Relaxed surfaces of BiGaO3 (Pmc21)

Miller indices refer to the conventional cell with roughly a = 3.7 Å, b = 5.9 Å, c = 5.8 Å. A slab's termination, or an adsorbate's site, needn't be the most stable one. Unless it was free, the lattice is the bulk crystal's, which may come from another functional.

A (001) slab (6 Bi, 6 Ga and 18 O atoms), relaxed in r2SCAN with the first 13 atoms held:
30
Lattice="3.6414 0 0 0 5.8541 0 0 0 31.0939" pbc="T T F"
O 0 4.27 11.8
O 1.821 2.704 13.262
O 1.821 5.489 13.279
Bi 0 3.943 13.971
Ga 1.821 1.121 14.377
O 0 1.584 14.816
O 1.821 0.365 16.295
O 1.821 3.15 16.278
Bi 0 1.911 16.987
Ga 1.821 4.733 17.392
O 0 4.27 17.832
O 1.821 2.704 19.294
O 1.821 5.489 19.31
O 1.821 2.544 7.052
O 1.821 5.204 7.375
Bi 0 3.739 7.767
Ga 1.821 0.988 8.12
O 0 1.464 8.696
O 1.821 3.144 10.14
O 1.821 0.364 10.304
Bi 0 1.806 10.833
Ga 1.821 4.665 11.283
Bi 0 3.97 19.959
Ga 1.821 1.14 20.357
O 0 1.54 20.893
O 1.821 0.3 22.265
O 1.821 2.977 22.587
Bi 0 1.542 23.049
Ga 1.821 4.623 23.369
O 0 4.923 23.946

A (012) slab (16 Bi, 16 Ga and 48 O atoms), relaxed in r2SCAN with the first 32 atoms held:
80
Lattice="7.2829 0 0 0 13.1707 0 0 0 25.1841" pbc="T T F"
Ga 1.821 0.851 10.633
Ga 5.462 0.851 10.633
O 0 1.464 10.812
O 3.641 1.464 10.812
O 1.821 3.525 11.395
O 5.462 3.525 11.395
O 1.821 9.714 11.599
O 5.462 9.714 11.599
Ga 1.821 5.443 11.661
Ga 5.462 5.443 11.661
Bi 0 11.14 11.661
Bi 3.641 11.14 11.661
O 0 5.232 12.264
O 3.641 5.232 12.264
Bi 0 2.748 12.592
Bi 3.641 2.748 12.592
O 1.821 1.057 12.685
O 5.462 1.057 12.685
O 1.821 6.994 13.019
O 5.462 6.994 13.019
Ga 1.821 8.818 13.314
Ga 5.462 8.818 13.314
O 0 9.431 13.493
O 3.641 9.431 13.493
O 1.821 11.492 14.076
O 5.462 11.492 14.076
Ga 1.821 0.238 14.342
Ga 5.462 0.238 14.342
O 1.821 4.51 14.28
O 5.462 4.51 14.28
Bi 0 5.936 14.342
Bi 3.641 5.936 14.342
Bi 0 0.018 7.21
O 1.531 11.9 7.482
O 5.752 11.9 7.482
O 2.069 4.061 7.949
O 5.213 4.061 7.949
Bi 3.641 2.61 8.028
O 0 6.387 8.027
O 3.641 6.609 7.976
Ga 1.888 5.849 8.282
Ga 5.395 5.849 8.282
O 1.811 8.896 8.571
O 5.472 8.896 8.571
O 1.519 1.522 8.791
O 5.764 1.522 8.791
Ga 1.798 10.827 8.921
Ga 5.484 10.827 8.921
Bi 0 3.055 9.181
O 3.641 10.57 9.492
Bi 0 8.123 9.616
Bi 3.641 8.184 9.62
O 0 10.488 9.599
O 1.838 6.325 10.069
O 5.445 6.325 10.069
O 1.809 12.208 10.436
O 5.474 12.208 10.436
O 0 0.242 14.909
O 3.641 13.143 14.939
O 1.821 9.014 15.334
O 5.462 9.014 15.334
Bi 0 10.642 15.314
Bi 3.641 10.722 15.269
O 2.015 1.808 15.706
O 5.267 1.808 15.706
Ga 1.781 3.612 15.904
Ga 5.502 3.612 15.904
O 0 3.892 16.366
O 3.641 4.031 16.561
O 1.978 6.199 16.673
O 5.305 6.199 16.673
Ga 1.714 8.026 16.878
Ga 5.569 8.026 16.878
O 1.751 12.534 16.94
O 5.532 12.534 16.94
Bi 0 0.617 17.017
Bi 3.641 0.694 16.958
O 0 8.433 17.457
O 3.641 8.084 17.597
Bi 3.641 5.855 17.914
